Relaxed structures from a DFT study of HBr adsorbed on Si(100)-(2×1), with one OH and one H on each dimer, and every OH on the same side of the row

They can include metastable forms and reference structures, such as a clean host or a free molecule. Learned potentials proposed many of the starting structures, and made any amorphous part.

A slab (BrH25O4Si56), relaxed in r2SCAN+rVV10 with the first 32 atoms held:
86
Lattice="10.8715 0 0 0 10.8715 0 0 0 28" pbc="T T F"
H 0.806 0.806 5.006
H 6.239 0.804 5
H 1.912 1.912 5.006
H 7.35 1.914 5
H 3.524 3.524 5.006
H 8.957 3.522 5
H 4.63 4.63 5.006
H 10.068 4.632 5
H 0.804 6.239 5
H 6.242 6.242 5.006
H 7.348 7.348 5.006
H 1.914 7.35 5
H 3.522 8.957 5
H 8.959 8.959 5.006
H 4.632 10.068 5
H 10.066 10.066 5.006
Si 0 0 5.928
Si 5.436 0 5.928
Si 2.718 2.718 5.928
Si 8.154 2.718 5.928
Si 0 5.436 5.928
Si 5.436 5.436 5.928
Si 2.718 8.154 5.928
Si 8.154 8.154 5.928
Si 4.077 1.359 7.287
Si 9.513 1.359 7.287
Si 1.359 4.077 7.287
Si 6.795 4.077 7.287
Si 4.077 6.795 7.287
Si 9.513 6.795 7.287
Si 1.359 9.513 7.287
Si 6.795 9.513 7.287
Si 8.133 0.024 8.644
Si 5.46 2.704 8.643
Si 10.848 2.739 8.644
Si 8.168 5.412 8.644
Si 2.697 5.462 8.644
Si 0.029 8.136 8.643
Si 5.411 8.175 8.645
Si 2.737 10.843 8.643
Si 1.352 1.347 9.918
Si 4.084 4.09 9.925
Si 6.781 6.786 9.927
Si 9.522 9.519 9.919
Si 6.797 1.365 10.076
Si 9.508 4.076 10.076
Si 1.368 6.804 10.082
Si 4.071 9.505 10.083
Si 2.741 2.692 11.209
Si 8.179 8.13 11.212
Si 5.425 5.444 11.281
Si 0.002 10.868 11.264
Si 8.154 2.718 11.484
Si 0.006 5.435 11.456
Si 2.727 8.148 11.507
Si 5.437 10.87 11.459
Si 4.017 1.422 12.719
Si 1.44 3.986 12.654
Si 6.727 4.143 12.739
Si 9.455 6.853 12.718
Si 6.876 9.424 12.66
Si 1.299 9.585 12.75
Si 9.575 1.294 12.754
Si 4.138 6.727 12.807
Si 2.216 0.527 13.939
Si 0.511 2.243 13.935
Si 4.934 3.21 13.943
Si 7.667 5.935 13.941
Si 10.361 8.657 13.93
Si 8.626 10.344 13.925
Si 3.181 4.88 13.954
Si 5.982 7.672 13.955
H 2.585 0.206 15.348
H 5.29 2.832 15.344
H 8.045 5.58 15.342
H 10.684 8.286 15.345
O 0.07 2.715 15.467
O 2.554 5.101 15.479
O 5.633 8.188 15.501
O 8.015 10.641 15.453
H 6.203 8.899 15.82
H 0.64 3.387 15.857
H 8.529 0.352 16.02
H 2.821 5.895 15.961
Br 2.92 8.231 16.642
H 1.538 8.214 16.993

A slab (BrH25O4Si56), relaxed in r2SCAN+rVV10 with the first 32 atoms held:
86
Lattice="10.8715 0 0 0 10.8715 0 0 0 28" pbc="T T F"
H 0.806 0.806 5.006
H 6.239 0.804 5
H 1.912 1.912 5.006
H 7.35 1.914 5
H 3.524 3.524 5.006
H 8.957 3.522 5
H 4.63 4.63 5.006
H 10.068 4.632 5
H 0.804 6.239 5
H 6.242 6.242 5.006
H 7.348 7.348 5.006
H 1.914 7.35 5
H 3.522 8.957 5
H 8.959 8.959 5.006
H 4.632 10.068 5
H 10.066 10.066 5.006
Si 0 0 5.928
Si 5.436 0 5.928
Si 2.718 2.718 5.928
Si 8.154 2.718 5.928
Si 0 5.436 5.928
Si 5.436 5.436 5.928
Si 2.718 8.154 5.928
Si 8.154 8.154 5.928
Si 4.077 1.359 7.287
Si 9.513 1.359 7.287
Si 1.359 4.077 7.287
Si 6.795 4.077 7.287
Si 4.077 6.795 7.287
Si 9.513 6.795 7.287
Si 1.359 9.513 7.287
Si 6.795 9.513 7.287
Si 8.134 0.024 8.643
Si 5.459 2.708 8.642
Si 10.849 2.736 8.646
Si 8.172 5.404 8.641
Si 2.697 5.464 8.645
Si 0.034 8.136 8.641
Si 5.409 8.175 8.644
Si 2.728 10.846 8.646
Si 1.342 1.346 9.934
Si 4.082 4.09 9.926
Si 6.778 6.775 9.914
Si 9.537 9.529 9.915
Si 6.798 1.371 10.072
Si 9.51 4.071 10.081
Si 1.373 6.809 10.086
Si 4.06 9.501 10.08
Si 2.74 2.694 11.212
Si 8.2 8.11 11.174
Si 5.415 5.453 11.283
Si 10.865 10.869 11.297
Si 5.419 0.01 11.438
Si 8.155 2.712 11.494
Si 0.016 5.433 11.453
Si 2.718 8.159 11.526
Si 6.894 9.433 12.577
Si 4.009 1.421 12.725
Si 1.449 3.993 12.657
Si 6.717 4.139 12.731
Si 9.472 6.86 12.707
Si 9.56 1.297 12.8
Si 4.115 6.723 12.827
Si 1.298 9.593 12.788
Si 6.037 7.653 13.824
Si 4.936 3.203 13.949
Si 7.693 5.919 13.921
Si 8.603 10.301 13.918
Si 2.211 0.542 13.967
Si 0.513 2.265 13.951
Si 3.184 4.87 13.991
Si 10.364 8.646 13.959
H 5.312 2.815 15.341
H 8.024 5.617 15.345
H 2.59 0.255 15.376
H 10.655 8.263 15.37
O 7.837 10.461 15.414
O 0.092 2.772 15.473
O 2.611 5.079 15.522
O 5.807 8.292 15.457
H 6.325 9.1 15.656
H 4.734 8.333 15.796
H 0.683 3.431 15.858
H 2.699 5.986 15.885
Br 2.977 8.212 16.084
H 8.337 10.864 16.131
